Relaxed structures from a DFT study of these cases:
- a 2-atom Ag cluster on bare cubic TaN(100), distorted
- a single Ag adatom on bare cubic TaN(100), distorted
- a 3-atom Ag cluster on bare cubic TaN(100), distorted
- a 4-atom Ag cluster on bare cubic TaN(100), distorted
- a 5-atom Ag cluster on bare cubic TaN(100), distorted
- a 6-atom Ag cluster on bare cubic TaN(100), distorted

They can include metastable forms and reference structures, such as a clean host or a free molecule. Learned potentials proposed many of the starting structures, and made any amorphous part.

A slab (AgN48Ta48), relaxed in PBEsol with the first 32 atoms held:
97
Lattice="12.4087 0 0 0 12.4087 0 0 0 23.4" pbc="T T F"
N 0 0 2
N 3.102 0 2
N 6.204 0 2
N 9.307 0 2
Ta 1.551 1.551 2
Ta 4.653 1.551 2
Ta 7.755 1.551 2
Ta 10.858 1.551 2
N 0 3.102 2
N 3.102 3.102 2
N 6.204 3.102 2
N 9.307 3.102 2
Ta 1.551 4.653 2
Ta 4.653 4.653 2
Ta 7.755 4.653 2
Ta 10.858 4.653 2
N 0 6.204 2
N 3.102 6.204 2
N 6.204 6.204 2
N 9.307 6.204 2
Ta 1.551 7.755 2
Ta 4.653 7.755 2
Ta 7.755 7.755 2
Ta 10.858 7.755 2
N 0 9.306 2
N 3.102 9.306 2
N 6.204 9.306 2
N 9.307 9.306 2
Ta 1.551 10.858 2
Ta 4.653 10.858 2
Ta 7.755 10.858 2
Ta 10.858 10.858 2
N 4.638 1.381 4.111
N 10.847 1.375 4.12
N 1.569 1.722 4.121
N 7.772 1.723 4.115
Ta 3.261 3.109 4.135
Ta 9.464 3.101 4.136
N 1.56 4.476 4.119
N 7.769 4.481 4.119
N 4.644 4.83 4.119
N 10.844 4.827 4.119
Ta 2.943 6.198 4.135
Ta 9.148 6.206 4.136
N 4.635 7.586 4.122
N 10.842 7.585 4.115
N 1.566 7.926 4.111
N 7.767 7.933 4.119
Ta 3.264 9.322 4.127
Ta 9.462 9.311 4.14
N 1.551 10.681 4.108
N 7.761 10.685 4.121
N 4.654 11.035 4.107
N 10.852 11.031 4.121
Ta 2.94 12.394 4.127
Ta 9.151 12.405 4.14
Ta 6.089 3.103 4.205
Ta 12.292 3.1 4.207
Ta 0.115 6.203 4.204
Ta 6.321 6.208 4.207
Ta 6.078 9.315 4.224
Ta 12.297 9.317 4.221
Ta 0.126 12.401 4.225
Ta 6.316 12.399 4.221
Ta 1.458 1.528 6.207
Ta 7.686 1.526 6.204
Ta 4.744 1.61 6.201
Ta 10.929 1.581 6.207
Ta 4.73 4.623 6.205
Ta 10.934 4.617 6.207
Ta 1.474 4.684 6.205
Ta 7.679 4.69 6.207
Ta 1.461 7.696 6.2
Ta 7.684 7.726 6.207
Ta 4.746 7.78 6.206
Ta 10.927 7.781 6.204
Ta 10.938 10.813 6.213
Ta 7.677 10.902 6.212
N 3.106 0.076 6.297
N 3.098 9.23 6.297
Ta 4.695 10.81 6.282
Ta 1.512 10.906 6.281
N 3.112 3.112 6.391
N 9.316 3.102 6.397
N 3.093 6.194 6.391
N 9.297 6.205 6.397
N 9.317 9.309 6.401
N 9.296 12.407 6.401
N 6.166 0.008 6.594
N 12.371 0 6.605
N 0.022 3.104 6.626
N 6.25 3.114 6.62
N 6.182 6.203 6.626
N 12.363 6.193 6.621
N 0.039 9.298 6.593
N 6.243 9.307 6.607
Ag 3.124 10.852 8.677

A slab (AgN48Ta48), relaxed in PBEsol with the first 32 atoms held:
97
Lattice="12.4087 0 0 0 12.4087 0 0 0 23.4" pbc="T T F"
N 0 0 2
N 3.102 0 2
N 6.204 0 2
N 9.307 0 2
Ta 1.551 1.551 2
Ta 4.653 1.551 2
Ta 7.755 1.551 2
Ta 10.858 1.551 2
N 0 3.102 2
N 3.102 3.102 2
N 6.204 3.102 2
N 9.307 3.102 2
Ta 1.551 4.653 2
Ta 4.653 4.653 2
Ta 7.755 4.653 2
Ta 10.858 4.653 2
N 0 6.204 2
N 3.102 6.204 2
N 6.204 6.204 2
N 9.307 6.204 2
Ta 1.551 7.755 2
Ta 4.653 7.755 2
Ta 7.755 7.755 2
Ta 10.858 7.755 2
N 0 9.306 2
N 3.102 9.306 2
N 6.204 9.306 2
N 9.307 9.306 2
Ta 1.551 10.858 2
Ta 4.653 10.858 2
Ta 7.755 10.858 2
Ta 10.858 10.858 2
Ta 2.946 0.002 4.139
N 4.641 1.377 4.114
N 10.849 1.379 4.124
N 1.571 1.726 4.121
N 7.77 1.723 4.125
Ta 3.273 3.103 4.141
Ta 9.458 3.102 4.134
N 1.568 4.477 4.12
N 7.768 4.48 4.125
N 4.643 4.827 4.114
N 10.852 4.824 4.124
Ta 2.946 6.2 4.139
Ta 9.162 6.205 4.143
N 4.638 7.582 4.115
N 10.847 7.584 4.106
N 1.563 7.93 4.109
N 7.768 7.924 4.108
Ta 3.267 9.306 4.137
Ta 9.47 9.307 4.116
N 1.561 10.683 4.108
N 7.766 10.687 4.108
N 4.641 11.03 4.114
N 10.849 11.028 4.106
Ta 9.162 12.406 4.143
Ta 6.319 0.001 4.209
Ta 6.088 3.101 4.196
Ta 12.301 3.101 4.212
Ta 0.116 6.216 4.217
Ta 6.319 6.204 4.209
Ta 6.08 9.305 4.192
Ta 12.272 9.306 4.232
Ta 0.116 12.398 4.218
Ta 1.48 1.541 6.209
Ta 4.721 1.549 6.203
Ta 7.666 1.505 6.212
Ta 10.936 1.604 6.211
Ta 10.935 4.598 6.21
Ta 1.48 4.662 6.209
Ta 4.72 4.655 6.202
Ta 7.666 4.699 6.212
Ta 1.516 7.685 6.198
Ta 7.671 7.683 6.2
Ta 4.735 7.754 6.201
Ta 1.515 10.926 6.197
Ta 4.735 10.859 6.2
Ta 7.671 10.93 6.2
Ta 10.939 7.858 6.293
N 9.24 9.306 6.27
Ta 10.939 10.754 6.293
N 3.095 0.015 6.43
N 9.298 0.004 6.381
N 3.121 3.102 6.399
N 9.305 3.102 6.386
N 3.096 6.189 6.43
N 9.298 6.2 6.381
N 3.145 9.306 6.383
N 0.153 9.306 6.488
N 0.039 3.101 6.632
N 6.218 3.102 6.584
N 12.377 6.206 6.577
N 6.228 9.306 6.561
N 12.377 12.406 6.577
N 6.171 0.011 6.666
N 6.171 6.194 6.666
Ag 10.7 9.304 8.755

A slab (AgN48Ta48, net moment 1 μB), relaxed in r2SCAN+rVV10 with the first 32 atoms held:
97
Lattice="12.4087 0 0 0 12.4087 0 0 0 23.4" pbc="T T F"
N 0 0 2
N 3.102 0 2
N 6.204 0 2
N 9.307 0 2
Ta 1.551 1.551 2
Ta 4.653 1.551 2
Ta 7.755 1.551 2
Ta 10.858 1.551 2
N 0 3.102 2
N 3.102 3.102 2
N 6.204 3.102 2
N 9.307 3.102 2
Ta 1.551 4.653 2
Ta 4.653 4.653 2
Ta 7.755 4.653 2
Ta 10.858 4.653 2
N 0 6.204 2
N 3.102 6.204 2
N 6.204 6.204 2
N 9.307 6.204 2
Ta 1.551 7.755 2
Ta 4.653 7.755 2
Ta 7.755 7.755 2
Ta 10.858 7.755 2
N 0 9.306 2
N 3.102 9.306 2
N 6.204 9.306 2
N 9.307 9.306 2
Ta 1.551 10.858 2
Ta 4.653 10.858 2
Ta 7.755 10.858 2
Ta 10.858 10.858 2
Ta 9.163 0.006 4.122
N 4.607 1.363 4.119
N 1.607 1.741 4.106
N 7.765 1.73 4.147
Ta 9.452 3.11 4.121
N 1.609 4.472 4.112
N 4.609 4.85 4.103
N 10.858 4.825 4.144
Ta 2.9 6.226 4.147
Ta 9.166 6.198 4.124
N 4.613 7.578 4.118
N 10.849 7.588 4.116
N 7.765 7.922 4.12
N 1.551 7.965 4.102
Ta 9.459 9.311 4.101
N 1.556 10.66 4.128
N 7.759 10.696 4.13
N 4.608 11.039 4.107
N 10.845 11.037 4.128
Ta 2.896 12.4 4.147
Ta 6.292 0.004 4.23
N 10.849 1.389 4.166
Ta 3.33 3.107 4.155
Ta 6.067 3.104 4.192
Ta 12.323 3.101 4.231
N 7.763 4.482 4.166
Ta 0.138 6.216 4.225
Ta 6.296 6.203 4.233
Ta 3.295 9.307 4.153
Ta 6.059 9.307 4.186
Ta 0.132 12.404 4.226
Ta 12.253 9.312 4.307
Ta 7.621 1.443 6.244
Ta 4.759 1.461 6.228
Ta 1.434 1.614 6.22
Ta 10.982 4.539 6.245
Ta 1.437 4.58 6.223
Ta 4.76 4.731 6.219
Ta 7.628 4.751 6.249
Ta 7.633 7.636 6.229
Ta 1.506 7.686 6.2
Ta 4.774 7.684 6.221
N 9.227 9.309 6.244
Ta 1.506 10.91 6.212
Ta 4.78 10.927 6.216
Ta 7.635 10.972 6.234
Ta 10.978 1.654 6.255
Ta 10.947 7.909 6.331
N 3.162 9.308 6.348
Ta 10.952 10.701 6.333
N 3.077 0.017 6.419
N 9.284 0.006 6.356
N 3.13 3.099 6.352
N 9.312 3.101 6.359
N 3.076 6.181 6.422
N 9.288 6.199 6.353
N 6.225 9.304 6.534
N 6.22 3.099 6.552
N 12.365 6.206 6.57
N 0.197 9.301 6.59
N 12.365 12.401 6.578
N 6.185 0 6.919
N 0.036 3.1 6.897
N 6.181 6.2 6.905
Ag 10.601 9.284 8.823

A slab (AgN48Ta48, net moment 0.4 μB), relaxed in RPBE with the first 32 atoms held:
97
Lattice="12.4087 0 0 0 12.4087 0 0 0 23.4" pbc="T T F"
N 0 0 2
N 3.102 0 2
N 6.204 0 2
N 9.307 0 2
Ta 1.551 1.551 2
Ta 4.653 1.551 2
Ta 7.755 1.551 2
Ta 10.858 1.551 2
N 0 3.102 2
N 3.102 3.102 2
N 6.204 3.102 2
N 9.307 3.102 2
Ta 1.551 4.653 2
Ta 4.653 4.653 2
Ta 7.755 4.653 2
Ta 10.858 4.653 2
N 0 6.204 2
N 3.102 6.204 2
N 6.204 6.204 2
N 9.307 6.204 2
Ta 1.551 7.755 2
Ta 4.653 7.755 2
Ta 7.755 7.755 2
Ta 10.858 7.755 2
N 0 9.306 2
N 3.102 9.306 2
N 6.204 9.306 2
N 9.307 9.306 2
Ta 1.551 10.858 2
Ta 4.653 10.858 2
Ta 7.755 10.858 2
Ta 10.858 10.858 2
Ta 9.183 0.001 4.181
N 4.628 1.381 4.154
N 10.857 1.395 4.186
N 1.587 1.719 4.164
N 7.765 1.71 4.19
Ta 3.288 3.102 4.203
Ta 6.091 3.103 4.249
Ta 9.438 3.1 4.176
N 1.589 4.485 4.163
N 7.77 4.495 4.19
N 4.625 4.823 4.155
N 10.853 4.808 4.186
Ta 2.937 6.213 4.197
Ta 9.183 6.208 4.181
N 4.628 7.595 4.157
N 10.857 7.597 4.156
N 1.541 7.935 4.156
N 7.757 7.91 4.163
Ta 3.259 9.305 4.196
Ta 6.078 9.308 4.24
Ta 9.443 9.304 4.157
N 1.543 10.677 4.156
N 7.762 10.704 4.163
N 4.625 11.018 4.157
N 10.853 11.014 4.157
Ta 2.937 12.401 4.196
Ta 6.29 0.003 4.268
Ta 12.329 3.102 4.269
Ta 0.115 6.21 4.283
Ta 6.29 6.201 4.268
Ta 0.115 12.401 4.283
Ta 12.264 9.306 4.353
Ta 4.74 1.483 6.312
Ta 7.639 1.467 6.328
Ta 1.458 1.599 6.319
Ta 10.962 1.639 6.328
Ta 1.458 4.605 6.318
Ta 10.962 4.564 6.328
Ta 4.741 4.722 6.312
Ta 7.639 4.738 6.328
Ta 7.639 7.648 6.313
Ta 1.524 7.696 6.296
Ta 4.753 7.687 6.307
N 9.223 9.307 6.342
Ta 1.523 10.917 6.297
Ta 4.753 10.926 6.307
Ta 7.639 10.965 6.312
Ta 10.933 7.879 6.416
Ta 10.934 10.734 6.415
N 9.302 0.006 6.461
N 3.135 3.102 6.473
N 9.298 3.102 6.46
N 9.302 6.198 6.46
N 3.155 9.306 6.456
N 3.079 0.024 6.554
N 3.079 6.18 6.555
N 6.212 9.307 6.641
N 6.213 3.102 6.673
N 12.379 6.206 6.7
N 0.168 9.306 6.663
N 12.379 12.407 6.701
N 6.186 0.009 7.004
N 0.029 3.102 6.964
N 6.186 6.196 7.005
Ag 10.65 9.3 9.018

A slab (Ag2N48Ta48), relaxed in PBEsol with the first 32 atoms held:
98
Lattice="12.4087 0 0 0 12.4087 0 0 0 23.4" pbc="T T F"
N 0 0 2
N 3.102 0 2
N 6.204 0 2
N 9.307 0 2
Ta 1.551 1.551 2
Ta 4.653 1.551 2
Ta 7.755 1.551 2
Ta 10.858 1.551 2
N 0 3.102 2
N 3.102 3.102 2
N 6.204 3.102 2
N 9.307 3.102 2
Ta 1.551 4.653 2
Ta 4.653 4.653 2
Ta 7.755 4.653 2
Ta 10.858 4.653 2
N 0 6.204 2
N 3.102 6.204 2
N 6.204 6.204 2
N 9.307 6.204 2
Ta 1.551 7.755 2
Ta 4.653 7.755 2
Ta 7.755 7.755 2
Ta 10.858 7.755 2
N 0 9.306 2
N 3.102 9.306 2
N 6.204 9.306 2
N 9.307 9.306 2
Ta 1.551 10.858 2
Ta 4.653 10.858 2
Ta 7.755 10.858 2
Ta 10.858 10.858 2
N 4.653 1.38 4.119
N 10.84 1.373 4.114
N 1.559 1.717 4.123
N 7.774 1.721 4.113
Ta 3.24 3.097 4.142
Ta 9.472 3.1 4.144
N 1.558 4.477 4.127
N 7.771 4.48 4.115
N 4.648 4.815 4.118
N 10.852 4.826 4.108
Ta 2.956 6.206 4.133
Ta 9.151 6.202 4.146
N 4.643 7.583 4.104
N 10.852 7.577 4.111
N 1.559 7.918 4.098
N 7.762 7.927 4.111
Ta 3.25 9.302 4.122
Ta 9.468 9.302 4.144
N 1.556 10.692 4.112
N 7.762 10.672 4.109
N 4.651 11.02 4.119
N 10.847 11.023 4.115
Ta 2.974 12.405 4.148
Ta 9.148 12.402 4.147
Ta 0.112 0 4.205
Ta 6.095 3.1 4.202
Ta 12.29 3.102 4.19
Ta 0.127 6.204 4.225
Ta 6.319 6.213 4.205
Ta 6.069 9.304 4.229
Ta 12.294 9.292 4.198
Ta 6.319 12.393 4.203
Ta 1.473 1.496 6.211
Ta 7.696 1.548 6.203
Ta 10.919 1.534 6.204
Ta 4.728 1.602 6.207
Ta 4.735 4.582 6.206
Ta 7.692 4.65 6.206
Ta 10.903 4.65 6.199
Ta 1.475 4.73 6.236
Ta 7.708 7.714 6.2
Ta 10.914 7.759 6.2
Ta 1.477 10.94 6.206
Ta 7.725 10.891 6.199
Ta 10.925 10.88 6.204
N 3.142 6.163 6.309
Ta 1.475 7.671 6.292
Ta 4.714 7.856 6.293
N 3.033 9.331 6.259
Ta 4.737 10.775 6.3
N 3.105 0.009 6.396
N 9.299 0.009 6.439
N 3.099 3.099 6.393
N 9.321 3.096 6.411
N 9.288 6.194 6.435
N 9.337 9.309 6.405
N 0.014 9.313 6.529
N 6.321 9.31 6.536
N 0.011 3.104 6.56
N 6.246 3.091 6.645
N 6.176 6.204 6.56
N 12.34 6.191 6.608
N 6.189 12.404 6.572
N 12.376 0.012 6.672
Ag 4.235 9.247 8.743
Ag 2.428 7.237 8.841

A slab (Ag2N48Ta48), relaxed in PBEsol with the first 32 atoms held:
98
Lattice="12.4087 0 0 0 12.4087 0 0 0 23.4" pbc="T T F"
N 0 0 2
N 3.102 0 2
N 6.204 0 2
N 9.307 0 2
Ta 1.551 1.551 2
Ta 4.653 1.551 2
Ta 7.755 1.551 2
Ta 10.858 1.551 2
N 0 3.102 2
N 3.102 3.102 2
N 6.204 3.102 2
N 9.307 3.102 2
Ta 1.551 4.653 2
Ta 4.653 4.653 2
Ta 7.755 4.653 2
Ta 10.858 4.653 2
N 0 6.204 2
N 3.102 6.204 2
N 6.204 6.204 2
N 9.307 6.204 2
Ta 1.551 7.755 2
Ta 4.653 7.755 2
Ta 7.755 7.755 2
Ta 10.858 7.755 2
N 0 9.306 2
N 3.102 9.306 2
N 6.204 9.306 2
N 9.307 9.306 2
Ta 1.551 10.858 2
Ta 4.653 10.858 2
Ta 7.755 10.858 2
Ta 10.858 10.858 2
Ta 2.944 0.001 4.14
Ta 9.137 0.001 4.099
N 4.646 1.375 4.123
N 10.849 1.384 4.115
N 1.557 1.721 4.119
N 7.761 1.723 4.124
Ta 3.259 3.097 4.135
Ta 9.467 3.098 4.125
N 1.562 4.478 4.119
N 7.762 4.482 4.113
N 4.639 4.822 4.117
N 10.845 4.827 4.125
Ta 2.943 6.205 4.132
Ta 9.148 6.205 4.131
N 4.639 7.588 4.117
N 10.845 7.583 4.124
N 1.562 7.932 4.118
N 7.763 7.928 4.113
Ta 3.259 9.314 4.135
Ta 9.467 9.312 4.125
N 1.557 10.689 4.118
N 7.762 10.688 4.125
N 4.646 11.035 4.123
N 10.849 11.027 4.115
Ta 0.098 0.001 4.232
Ta 6.336 0.001 4.239
Ta 6.094 3.088 4.224
Ta 12.284 3.097 4.226
Ta 0.116 6.205 4.208
Ta 6.319 6.205 4.206
Ta 6.094 9.322 4.224
Ta 12.284 9.313 4.225
N 9.321 0 6.202
Ta 1.475 1.521 6.211
Ta 4.73 1.587 6.215
Ta 4.727 4.626 6.206
Ta 10.946 4.626 6.21
Ta 1.479 4.679 6.206
Ta 7.671 4.702 6.201
Ta 1.479 7.73 6.206
Ta 7.67 7.707 6.2
Ta 4.727 7.783 6.206
Ta 10.946 7.784 6.209
Ta 4.731 10.824 6.215
Ta 1.474 10.89 6.211
Ta 7.697 1.516 6.282
Ta 10.915 1.622 6.282
N 9.304 3.173 6.311
N 9.304 9.236 6.311
Ta 10.915 10.787 6.28
Ta 7.697 10.893 6.282
N 3.088 0.001 6.4
N 3.114 3.101 6.4
N 3.093 6.205 6.394
N 9.298 6.205 6.385
N 3.114 9.309 6.4
N 6.162 0.001 6.609
N 12.367 0.001 6.58
N 0.048 3.112 6.624
N 6.234 3.11 6.612
N 6.155 6.204 6.628
N 12.394 6.205 6.626
N 0.049 9.297 6.624
N 6.233 9.299 6.612
Ag 9.313 1.332 8.69
Ag 9.315 11.01 8.695

A slab (Ag2N48Ta48), relaxed in PBEsol with the first 32 atoms held:
98
Lattice="12.4087 0 0 0 12.4087 0 0 0 23.4" pbc="T T F"
N 0 0 2
N 3.102 0 2
N 6.204 0 2
N 9.307 0 2
Ta 1.551 1.551 2
Ta 4.653 1.551 2
Ta 7.755 1.551 2
Ta 10.858 1.551 2
N 0 3.102 2
N 3.102 3.102 2
N 6.204 3.102 2
N 9.307 3.102 2
Ta 1.551 4.653 2
Ta 4.653 4.653 2
Ta 7.755 4.653 2
Ta 10.858 4.653 2
N 0 6.204 2
N 3.102 6.204 2
N 6.204 6.204 2
N 9.307 6.204 2
Ta 1.551 7.755 2
Ta 4.653 7.755 2
Ta 7.755 7.755 2
Ta 10.858 7.755 2
N 0 9.306 2
N 3.102 9.306 2
N 6.204 9.306 2
N 9.307 9.306 2
Ta 1.551 10.858 2
Ta 4.653 10.858 2
Ta 7.755 10.858 2
Ta 10.858 10.858 2
N 4.643 1.368 4.112
N 10.848 1.381 4.11
N 1.56 1.717 4.115
N 7.762 1.712 4.116
Ta 3.261 3.097 4.137
Ta 9.446 3.098 4.14
N 1.562 4.476 4.116
N 7.756 4.479 4.121
N 4.638 4.821 4.117
N 10.847 4.821 4.125
Ta 2.935 6.201 4.137
Ta 9.157 6.196 4.133
N 4.635 7.578 4.119
N 10.845 7.578 4.128
N 1.563 7.926 4.112
N 7.764 7.917 4.119
Ta 3.264 9.302 4.136
Ta 9.464 9.305 4.118
N 1.564 10.678 4.114
N 7.766 10.68 4.116
N 4.646 11.026 4.113
N 10.847 11.018 4.11
Ta 2.939 12.405 4.136
Ta 9.145 12.4 4.115
Ta 6.09 3.083 4.215
Ta 12.294 3.101 4.213
Ta 0.115 6.205 4.202
Ta 6.312 6.203 4.211
Ta 6.092 9.313 4.217
Ta 12.29 9.305 4.23
Ta 0.11 12.391 4.21
Ta 6.34 12.404 4.24
Ta 1.467 1.551 6.203
Ta 4.691 1.589 6.2
Ta 10.93 1.626 6.204
Ta 1.478 4.649 6.205
Ta 10.942 4.608 6.211
Ta 4.72 4.651 6.204
Ta 7.675 4.709 6.207
Ta 1.491 7.739 6.201
Ta 7.662 7.685 6.211
Ta 4.726 7.753 6.207
Ta 10.948 7.81 6.228
Ta 4.709 10.799 6.201
Ta 1.479 10.872 6.202
N 9.362 0.03 6.25
Ta 7.658 1.487 6.305
N 9.286 9.251 6.28
Ta 10.944 10.775 6.284
Ta 7.7 10.978 6.31
N 3.064 -0.001 6.393
N 3.108 3.109 6.415
N 9.307 3.115 6.378
N 3.083 6.198 6.405
N 9.304 6.201 6.382
N 3.121 9.295 6.413
N 6.076 0.002 6.535
N 12.381 0.004 6.56
N 6.218 3.107 6.579
N 12.395 6.2 6.596
N 0.066 9.291 6.622
N 6.24 9.307 6.566
N 0.033 3.111 6.66
N 6.158 6.192 6.655
Ag 9.612 10.375 8.72
Ag 8.002 0.127 8.781

A slab (Ag2N48Ta48), relaxed in PBEsol with the first 32 atoms held:
98
Lattice="12.4087 0 0 0 12.4087 0 0 0 23.4" pbc="T T F"
N 0 0 2
N 3.102 0 2
N 6.204 0 2
N 9.307 0 2
Ta 1.551 1.551 2
Ta 4.653 1.551 2
Ta 7.755 1.551 2
Ta 10.858 1.551 2
N 0 3.102 2
N 3.102 3.102 2
N 6.204 3.102 2
N 9.307 3.102 2
Ta 1.551 4.653 2
Ta 4.653 4.653 2
Ta 7.755 4.653 2
Ta 10.858 4.653 2
N 0 6.204 2
N 3.102 6.204 2
N 6.204 6.204 2
N 9.307 6.204 2
Ta 1.551 7.755 2
Ta 4.653 7.755 2
Ta 7.755 7.755 2
Ta 10.858 7.755 2
N 0 9.306 2
N 3.102 9.306 2
N 6.204 9.306 2
N 9.307 9.306 2
Ta 1.551 10.858 2
Ta 4.653 10.858 2
Ta 7.755 10.858 2
Ta 10.858 10.858 2
Ta 2.947 -0.001 4.137
Ta 9.15 0 4.136
N 4.64 1.378 4.115
N 10.846 1.378 4.11
N 1.562 1.722 4.121
N 7.77 1.727 4.124
Ta 3.262 3.101 4.138
Ta 9.467 3.102 4.138
N 1.562 4.481 4.121
N 7.769 4.476 4.123
N 4.64 4.824 4.114
N 10.848 4.825 4.11
Ta 2.947 6.204 4.137
Ta 9.152 6.201 4.137
N 4.641 7.583 4.113
N 10.84 7.583 4.127
N 1.569 7.934 4.12
N 7.779 7.927 4.131
Ta 3.265 9.306 4.139
Ta 9.479 9.306 4.114
N 1.568 10.679 4.12
N 7.779 10.683 4.133
N 4.641 11.029 4.114
N 10.839 11.029 4.126
Ta 6.087 3.101 4.204
Ta 12.291 3.101 4.202
Ta 0.109 6.212 4.209
Ta 6.319 6.205 4.208
Ta 6.094 9.306 4.2
Ta 12.286 9.306 4.205
Ta 0.109 12.401 4.209
Ta 6.319 12.407 4.208
Ta 1.468 1.5 6.211
Ta 7.665 1.498 6.212
Ta 4.722 1.557 6.201
Ta 10.926 1.568 6.199
Ta 4.722 4.646 6.201
Ta 10.927 4.637 6.198
Ta 1.469 4.702 6.21
Ta 7.666 4.707 6.211
Ta 1.479 7.696 6.208
Ta 7.648 7.661 6.233
Ta 10.972 7.747 6.229
Ta 4.726 7.756 6.199
Ta 1.479 10.914 6.208
Ta 4.727 10.857 6.199
Ta 10.978 10.867 6.235
Ta 7.646 10.953 6.238
N 9.306 9.287 6.264
N 3.092 0.005 6.416
N 9.298 0.011 6.383
N 3.111 3.101 6.378
N 9.318 3.102 6.38
N 3.092 6.198 6.416
N 9.297 6.199 6.394
N 3.123 9.307 6.375
N 6.23 9.306 6.547
N 0.029 3.102 6.589
N 6.226 3.103 6.585
N 0.06 9.304 6.562
N 6.151 0.016 6.669
N 12.385 0.013 6.659
N 6.15 6.188 6.666
N 12.386 6.191 6.659
Ag 9.368 9.481 8.416
Ag 9.573 9.926 10.896

A slab (Ag2N48Ta48), relaxed in PBEsol with the first 32 atoms held:
98
Lattice="12.4087 0 0 0 12.4087 0 0 0 23.4" pbc="T T F"
N 0 0 2
N 3.102 0 2
N 6.204 0 2
N 9.307 0 2
Ta 1.551 1.551 2
Ta 4.653 1.551 2
Ta 7.755 1.551 2
Ta 10.858 1.551 2
N 0 3.102 2
N 3.102 3.102 2
N 6.204 3.102 2
N 9.307 3.102 2
Ta 1.551 4.653 2
Ta 4.653 4.653 2
Ta 7.755 4.653 2
Ta 10.858 4.653 2
N 0 6.204 2
N 3.102 6.204 2
N 6.204 6.204 2
N 9.307 6.204 2
Ta 1.551 7.755 2
Ta 4.653 7.755 2
Ta 7.755 7.755 2
Ta 10.858 7.755 2
N 0 9.306 2
N 3.102 9.306 2
N 6.204 9.306 2
N 9.307 9.306 2
Ta 1.551 10.858 2
Ta 4.653 10.858 2
Ta 7.755 10.858 2
Ta 10.858 10.858 2
Ta 2.948 0 4.141
Ta 9.153 0.002 4.135
N 4.641 1.379 4.112
N 10.841 1.381 4.123
N 1.572 1.731 4.118
N 7.778 1.727 4.135
Ta 3.271 3.102 4.14
Ta 9.476 3.102 4.116
N 1.573 4.473 4.117
N 7.778 4.482 4.133
N 4.64 4.826 4.11
N 10.843 4.824 4.125
Ta 2.948 6.205 4.141
Ta 9.156 6.207 4.137
N 4.64 7.584 4.112
N 10.849 7.584 4.108
N 1.565 7.93 4.121
N 7.77 7.932 4.123
Ta 3.266 9.307 4.138
Ta 9.465 9.306 4.138
N 1.565 10.685 4.12
N 7.771 10.681 4.126
N 4.639 11.03 4.113
N 10.846 11.03 4.11
Ta 0.109 0.007 4.207
Ta 6.317 0 4.207
Ta 6.091 3.102 4.195
Ta 12.29 3.103 4.201
Ta 0.11 6.198 4.207
Ta 6.318 6.204 4.207
Ta 6.085 9.307 4.199
Ta 12.292 9.307 4.2
Ta 7.639 1.441 6.247
Ta 1.475 1.495 6.208
Ta 4.722 1.536 6.199
Ta 10.974 1.546 6.229
Ta 1.479 4.713 6.207
Ta 4.723 4.669 6.198
Ta 10.971 4.664 6.222
Ta 7.647 4.755 6.238
Ta 1.471 7.705 6.211
Ta 4.722 7.747 6.2
Ta 7.666 7.69 6.213
Ta 10.928 7.77 6.196
Ta 10.927 10.844 6.197
Ta 1.468 10.912 6.211
Ta 4.721 10.864 6.201
Ta 7.664 10.918 6.214
N 9.329 3.132 6.275
N 3.123 3.102 6.369
N 3.09 6.211 6.427
N 9.301 6.209 6.399
N 3.114 9.307 6.372
N 9.316 9.306 6.374
N 3.088 12.404 6.426
N 9.301 12.395 6.379
N 6.223 3.103 6.52
N 0.054 3.107 6.566
N 0.032 9.307 6.582
N 6.224 9.305 6.563
N 6.154 6.219 6.689
N 12.388 6.22 6.663
N 6.15 12.389 6.689
N 12.383 12.396 6.661
Ag 9.191 2.842 8.414
Ag 9.051 2.16 10.845
